Relaxed structures: V7Mo2

Films of V7Mo2 were cut with (001) or (100) faces. Each has the bulk's composition, and bare surfaces. Indices refer to the conventional cell of the ordered crystal (C2/m). On the cubic axes of the simpler crystal in which V and Mo aren't told apart, (001) is of the type {310} and (100) is of the type {100}. The in-plane lattice was held at the bulk's, and all atoms relaxed.

V7Mo2 (C2/m), relaxed in r2SCAN+rVV10:
{"group": "C2/m", "cell": {"a": 9.469, "b": 3.02, "c": 9.036, "beta": 108.0}, "sites": [["Mo", "4i", 0.1682, 0.5, 0.2225], ["V", "2a", 0, 0, 0], ["V", "4i", 0.0059, 0, 0.3363], ["V", "4i", 0.1643, 0.5, 0.5577], ["V", "4i", 0.1684, 0.5, 0.8863]]}

The (001) surface of V7Mo2 (C2/m), 8.5 Å film, relaxed in r2SCAN:
9
Lattice="4.9819 -0.0023 0 -0.9185 2.8846 0 0 0 20.5658" pbc="T T F"
V 4.484 1.428 6.659
V 2.323 2.328 7.436
Mo 0.929 0.296 8.34
V 3.667 1.168 9.33
V 1.394 2.032 10.283
V 0.039 0.012 11.236
Mo 2.777 0.884 12.226
V 0.465 1.737 13.13
V 3.285 2.634 13.907

The (001) surface of V7Mo2 (C2/m), 8.5 Å film, relaxed in PBEsol:
9
Lattice="4.9504 0 0 -0.9113 2.8622 0 0 0 20.5658" pbc="T T F"
V 4.439 1.413 6.681
V 2.309 2.311 7.46
Mo 0.921 0.293 8.359
V 3.641 1.159 9.335
V 1.386 2.017 10.283
V 0.042 0.013 11.23
Mo 2.762 0.879 12.207
V 0.462 1.723 13.106
V 3.283 2.622 13.884

The (001) surface of V7Mo2 (C2/m), 8.5 Å film, relaxed in r2SCAN+rVV10:
9
Lattice="4.9692 -0.0025 0 -0.9162 2.8777 0 0 0 20.5658" pbc="T T F"
V 4.471 1.424 6.659
V 2.311 2.321 7.436
Mo 0.924 0.294 8.344
V 3.657 1.164 9.331
V 1.39 2.027 10.283
V 0.04 0.013 11.235
Mo 2.772 0.883 12.222
V 0.469 1.734 13.13
V 3.278 2.629 13.907

The (100) surface of V7Mo2 (C2/m), 9.0 Å film, relaxed in r2SCAN+rVV10:
18
Lattice="9.0361 0 0 0 3.02 0 0 0 20.5004" pbc="T T F"
Mo 2.625 0 6.539
V 0.107 0 6.559
V 6.036 0 6.719
V 4.438 1.51 7.884
V 7.48 1.51 8.001
V 1.428 1.51 8.084
V 2.99 0 9.443
V 5.946 0 9.431
Mo 8.948 0 9.563
Mo 4.501 1.51 10.938
V 1.423 1.51 11.057
V 7.503 1.51 11.07
V 2.985 0 12.416
V 5.969 0 12.5
V 9.012 0 12.617
V 7.413 1.51 13.781
V 4.306 1.51 13.941
Mo 1.788 1.51 13.962
